Relaxed structures: I4/mmm In(001) on C2/m Nb2Se(100)

9 cells of In(001) on 3 of Nb2Se(100), with [100] along [011]; the film is strained by +0.5% and −3.2% in the plane and +3.2% along its normal. The learned potential PET-MAD placed the film on the substrate, for up to three pairs of terminations. DFT then relaxed up to 6 Å on each side of the interface, with the rest of the substrate held and the rest of the film rigid, and the same atoms of each slab alone.

The interface (In45Nb48Se24), relaxed in r2SCAN+rVV10:
117
Lattice="3.4264 9.3116 0 -10.2791 0 0 0 0 38.4" pbc="T T F"
Se -8.566 2.308 7.234
Se -5.139 2.308 7.234
Se -1.713 2.308 7.234
Nb -6.854 4.332 7.386
Nb -3.428 4.332 7.386
Nb -0.001 4.332 7.386
Nb -5.138 6.531 7.734
Nb -1.711 6.531 7.734
Nb 1.715 6.531 7.734
Se -6.853 8.538 8.098
Se -3.427 8.538 8.098
Se 0 8.538 8.098
Nb -6.851 1.603 9.217
Nb -3.425 1.603 9.217
Nb 0.002 1.603 9.217
Nb -8.565 3.943 9.589
Nb -5.139 3.943 9.589
Nb -1.712 3.943 9.589
Nb -6.852 6.265 9.886
Nb -3.426 6.265 9.886
Nb 0.001 6.265 9.886
Nb -5.141 8.632 10.175
Nb -1.714 8.632 10.175
Nb 1.712 8.632 10.175
Se -8.566 1.712 11.226
Se -5.139 1.712 11.226
Se -1.713 1.712 11.226
Nb -6.853 3.658 12.008
Nb -3.426 3.658 12.008
Nb 0 3.658 12.008
Nb -5.14 5.97 12.031
Nb -1.713 5.97 12.031
Nb 1.713 5.97 12.031
Se -6.853 7.956 12.159
Se -3.426 7.956 12.159
Se 0 7.956 12.159
Se -6.853 1.972 14.268
Se -3.426 1.972 14.268
Se 0 1.972 14.268
Nb -8.566 3.958 14.395
Nb -5.14 3.958 14.395
Nb -1.713 3.958 14.395
Nb -6.853 6.27 14.419
Nb -3.426 6.27 14.419
Nb 0 6.27 14.419
Se -5.14 8.215 15.154
Se -1.714 8.215 15.157
Se 1.714 8.214 15.163
Nb -8.572 1.317 16.223
Nb -5.142 1.318 16.224
Nb -1.709 1.321 16.226
Nb -6.861 3.661 16.602
Nb -3.423 3.654 16.604
Nb -0.002 3.658 16.61
Nb -5.142 5.943 16.828
Nb -1.715 5.94 16.821
Nb 1.711 5.945 16.826
Nb -3.429 8.279 17.149
Nb -6.838 8.284 17.152
Nb -0.003 8.282 17.153
Se -6.858 1.357 18.268
Se -3.42 1.354 18.275
Se 0.009 1.363 18.281
Nb -8.567 3.325 18.844
Nb -5.156 3.306 18.805
Nb -1.704 3.311 18.841
Nb -3.419 5.621 19.121
Nb 0.001 5.658 19.128
Se -5.129 7.625 19.127
Se -1.728 7.634 19.1
Se 1.727 7.64 19.1
Nb -6.847 5.641 19.151
In -3.527 3.512 21.249
In -5.31 0.796 21.253
In -8.619 0.978 21.296
In -1.645 0.997 21.324
In -6.821 3.64 21.342
In 0.053 3.891 21.393
In 0.039 7.174 21.832
In -6.864 6.707 21.947
In -3.464 6.464 21.957
In -4.878 8.291 23.841
In -4.021 0.61 24.023
In -6.957 1.802 23.968
In 0.165 2.371 23.978
In 2.252 8.721 23.954
In -2.707 3.656 24.051
In -5.71 4.765 24.08
In 1.352 5.484 24.098
In -1.681 6.788 24.283
In -9.116 0.539 26.404
In -1.883 1.574 26.404
In -4.928 2.609 26.404
In -7.974 3.643 26.404
In -0.741 4.678 26.404
In -3.786 5.713 26.404
In -6.832 6.747 26.404
In 0.402 7.782 26.404
In -2.644 8.816 26.404
In -3.979 0.532 28.796
In -7.025 1.566 28.796
In 0.209 2.601 28.796
In -2.837 3.635 28.796
In -5.883 4.67 28.796
In 1.351 5.705 28.796
In -1.695 6.739 28.796
In -4.74 7.774 28.796
In 2.493 8.809 28.796
In -9.118 0.533 31.202
In -1.885 1.568 31.202
In -4.931 2.602 31.202
In -7.976 3.637 31.202
In -0.743 4.672 31.202
In -3.789 5.706 31.202
In -6.834 6.741 31.202
In 0.399 7.776 31.202
In -2.646 8.81 31.202

The strained slab of I4/mmm In(001) alone (In45), relaxed in r2SCAN+rVV10:
45
Lattice="3.4264 9.3116 0 -10.2791 0 0 0 0 23.04" pbc="T T F"
In -9.038 0.531 6.709
In -1.804 1.566 6.709
In -4.85 2.6 6.709
In -7.896 3.635 6.709
In -0.662 4.67 6.709
In -3.708 5.704 6.709
In -6.753 6.739 6.709
In 0.48 7.773 6.709
In -2.566 8.808 6.709
In -3.897 0.533 9.159
In -6.943 1.567 9.159
In 0.291 2.602 9.159
In -2.755 3.637 9.159
In -5.801 4.671 9.159
In 1.433 5.706 9.159
In -1.613 6.74 9.159
In -4.658 7.775 9.159
In 2.575 8.81 9.159
In -9.034 0.536 11.519
In -1.8 1.57 11.519
In -4.846 2.605 11.519
In -7.891 3.64 11.519
In -0.658 4.674 11.519
In -3.704 5.709 11.519
In -6.749 6.743 11.519
In 0.484 7.778 11.519
In -2.562 8.813 11.519
In -3.897 0.528 13.911
In -6.942 1.562 13.911
In 0.291 2.597 13.911
In -2.754 3.632 13.911
In -5.8 4.666 13.911
In 1.433 5.701 13.911
In -1.612 6.736 13.911
In -4.658 7.77 13.911
In 2.576 8.805 13.911
In -9.036 0.529 16.317
In -1.802 1.564 16.317
In -4.848 2.599 16.317
In -7.894 3.633 16.317
In -0.66 4.668 16.317
In -3.706 5.703 16.317
In -6.752 6.737 16.317
In 0.482 7.772 16.317
In -2.564 8.806 16.317
